Relaxed point defects in LuTiSi (P4/nmm)

Each is one defect in a periodic cell, named by the atoms that it adds and removes. Nearby atoms may have rearranged, and its site needn't be the most stable one. Unless it was free, the lattice is the bulk crystal's, which may come from another functional.

One Lu vacancy (Lu15Si16Ti16, net moment 11.3 μB), relaxed in r2SCAN:
47
Lattice="0 -7.9208 7.4367 -7.9208 0 7.4367 -15.8417 -15.8417 14.8734" pbc="T T T"
Si -1.02 -1.02 1.829
Lu -4.981 -4.981 4.826
Lu -0.978 -4.963 4.852
Lu -4.963 -0.978 4.852
Si -2.97 -2.97 5.572
Ti -4.939 -6.931 7.444
Ti -6.931 -4.939 7.444
Ti -2.973 -4.938 7.423
Ti -4.938 -2.973 7.423
Si -8.911 -8.911 9.268
Si -4.951 -8.911 9.268
Si -8.911 -4.951 9.268
Si -4.951 -4.951 9.268
Lu -6.931 -6.931 10.058
Lu -12.883 -12.883 12.289
Lu -8.881 -12.901 12.262
Lu -12.901 -8.881 12.262
Lu -8.899 -8.899 12.289
Si -10.891 -10.891 13.008
Si -6.931 -10.898 13.021
Si -10.898 -6.931 13.021
Ti -12.84 -14.852 14.918
Ti -8.922 -14.852 14.881
Ti -10.889 -12.859 14.859
Ti -14.852 -12.84 14.918
Ti -12.859 -10.889 14.859
Ti -8.923 -10.893 14.859
Ti -14.852 -8.922 14.881
Ti -10.893 -8.923 14.859
Si -12.841 -16.862 16.703
Si -16.862 -12.841 16.703
Si -12.841 -12.841 16.703
Lu -10.867 -14.852 17.442
Lu -14.852 -10.867 17.442
Lu -10.891 -10.891 17.455
Lu -16.802 -16.802 19.699
Si -14.852 -18.805 20.458
Si -18.805 -14.852 20.458
Si -14.852 -14.852 20.549
Ti -16.844 -18.81 22.296
Ti -18.81 -16.844 22.296
Ti -16.863 -22.772 22.355
Ti -22.772 -16.863 22.355
Lu -18.836 -22.772 24.879
Lu -22.772 -18.836 24.879
Lu -18.812 -18.812 24.892
Si -22.772 -22.772 27.997

One Ti vacancy (Lu16Si16Ti15, net moment 7.5 μB), relaxed in r2SCAN:
47
Lattice="0 -7.9208 7.4367 -7.9208 0 7.4367 -15.8417 -15.8417 14.8734" pbc="T T T"
Si -0.965 -0.974 1.816
Lu -4.951 -4.95 4.842
Lu -1.001 -4.935 4.848
Lu -4.951 -0.934 4.869
Ti -4.951 -6.931 7.437
Ti -1 -6.931 7.419
Ti -6.926 -4.955 7.437
Ti -2.975 -4.955 7.437
Si -8.936 -8.895 9.253
Si -4.951 -8.91 9.282
Si -8.936 -4.967 9.253
Si -4.951 -4.952 9.282
Lu -6.932 -6.931 10.032
Lu -12.871 -12.927 12.306
Lu -8.9 -12.855 12.285
Lu -12.871 -8.912 12.278
Lu -8.922 -8.927 12.285
Si -10.892 -6.931 13.028
Si -6.994 -6.931 13.006
Si -10.907 -10.916 13.058
Si -6.915 -10.866 13.058
Ti -8.901 -14.852 14.856
Ti -14.786 -12.937 14.873
Ti -10.956 -12.937 14.873
Ti -12.871 -10.881 14.891
Ti -8.911 -10.891 14.873
Ti -14.847 -8.906 14.873
Ti -10.896 -8.906 14.873
Si -12.871 -16.895 16.741
Si -16.807 -12.887 16.689
Si -12.871 -12.808 16.741
Lu -14.795 -14.852 17.441
Lu -10.947 -14.852 17.441
Lu -14.867 -10.881 17.462
Lu -10.875 -10.881 17.462
Lu -16.821 -16.848 19.721
Si -18.748 -14.852 20.443
Si -18.828 -18.787 20.494
Si -14.835 -18.837 20.494
Si -14.85 -14.852 20.465
Ti -20.792 -18.822 22.328
Ti -16.832 -18.812 22.31
Ti -22.707 -16.766 22.31
Ti -18.877 -16.766 22.31
Lu -18.811 -22.772 24.905
Lu -22.788 -18.823 24.899
Lu -18.796 -18.823 24.899

One Si vacancy (Lu16Si15Ti16, net moment 7.4 μB), relaxed in r2SCAN:
47
Lattice="0 -7.9208 7.4367 -7.9208 0 7.4367 -15.8417 -15.8417 14.8734" pbc="T T T"
Si -0.995 -0.995 1.825
Lu -4.93 -4.93 4.842
Lu -0.995 -4.946 4.851
Lu -4.946 -0.995 4.851
Ti -0.993 -6.931 7.436
Ti -2.981 -4.952 7.44
Ti -4.952 -2.981 7.44
Ti -6.931 -0.993 7.436
Ti -4.962 -6.931 7.459
Ti -6.931 -4.962 7.459
Si -8.907 -8.907 9.287
Si -4.955 -8.907 9.287
Si -8.907 -4.955 9.287
Si -4.955 -4.955 9.287
Lu -6.931 -6.931 10.021
Lu -12.867 -12.867 12.288
Lu -8.931 -12.851 12.279
Lu -12.851 -8.931 12.279
Lu -8.916 -8.916 12.288
Si -10.891 -10.891 13.043
Si -6.931 -10.918 13.037
Si -10.918 -6.931 13.037
Ti -12.869 -14.852 14.873
Ti -8.899 -14.852 14.896
Ti -14.852 -12.869 14.873
Ti -10.88 -12.873 14.877
Ti -12.873 -10.88 14.877
Ti -8.909 -10.902 14.877
Ti -14.852 -8.899 14.896
Ti -10.902 -8.909 14.877
Si -12.866 -16.837 16.698
Si -16.837 -12.866 16.698
Si -12.866 -12.866 16.698
Lu -14.852 -14.852 17.44
Lu -10.912 -14.852 17.474
Lu -14.852 -10.912 17.474
Lu -10.891 -10.891 17.467
Lu -16.852 -16.852 19.715
Si -18.812 -18.812 20.48
Si -14.852 -18.785 20.474
Si -18.785 -14.852 20.474
Ti -16.83 -18.801 22.314
Ti -18.801 -16.83 22.314
Lu -18.792 -22.772 24.911
Lu -22.772 -18.792 24.911
Lu -18.812 -18.812 24.904
Si -22.772 -22.772 27.905
